Relaxed point defects in ScPt8 (I4/mmm)

Each is one defect in a periodic cell, named by the atoms that it adds and removes. Nearby atoms may have rearranged, and its site needn't be the most stable one. Unless it was free, the lattice is the bulk crystal's, which may come from another functional.

One Pt vacancy (Pt47Sc6), relaxed in r2SCAN:
53
Lattice="8.4008 0 -3.9493 8.4008 -8.4008 -7.8986 0 0 -11.8479" pbc="T T T"
Pt 13.965 -5.628 -19.75
Pt 11.214 -8.387 -19.748
Pt 9.863 -6.947 -17.87
Sc 12.54 -4.27 -17.851
Pt 7.036 -7.001 -17.783
Pt 12.623 -7.002 -17.817
Pt 9.808 -4.194 -17.816
Sc 8.432 -8.376 -15.83
Pt 11.203 -8.394 -15.818
Pt 8.445 -5.611 -15.82
Pt 11.225 -5.6 -15.825
Pt 13.978 -5.601 -15.814
Pt 11.215 -2.852 -15.816
Pt 8.385 -2.766 -15.788
Pt 7.037 -7.022 -13.824
Pt 9.794 -7.007 -13.823
Pt 12.607 -6.998 -13.822
Pt 6.959 -4.221 -13.842
Pt 9.803 -4.194 -13.823
Sc 12.588 -4.214 -13.823
Pt 4.189 -1.441 -13.834
Pt 7.013 -1.377 -13.837
Pt 5.568 -2.839 -11.87
Pt 8.378 -2.754 -11.873
Pt 5.634 -0.012 -11.86
Sc 8.426 -8.37 -11.816
Pt 11.191 -8.357 -11.825
Pt 8.408 -5.599 -11.827
Pt 11.202 -5.577 -11.82
Pt 13.949 -5.587 -11.829
Pt 11.201 -2.824 -11.832
Pt 7.031 -6.995 -9.857
Pt 6.963 -4.192 -9.868
Pt 1.406 -1.37 -9.89
Pt 4.208 -1.438 -9.879
Pt 7.018 -1.383 -9.873
Pt 12.607 -6.994 -9.829
Pt 9.854 -6.939 -9.775
Sc 12.532 -4.261 -9.794
Pt 9.799 -4.179 -9.829
Sc 8.423 -8.379 -7.899
Pt 8.414 -5.587 -7.897
Pt 5.562 -2.833 -7.877
Pt 8.389 -2.767 -7.887
Pt 11.174 -2.836 -7.895
Pt 5.647 -0.023 -7.873
Pt 6.96 -4.211 -5.912
Pt 1.379 -1.364 -5.922
Pt 4.18 -1.442 -5.905
Pt 7.024 -1.388 -5.909
Pt 5.634 -0.016 -3.959
Pt 5.549 -2.851 -3.949
Pt 1.4 -1.364 -1.963
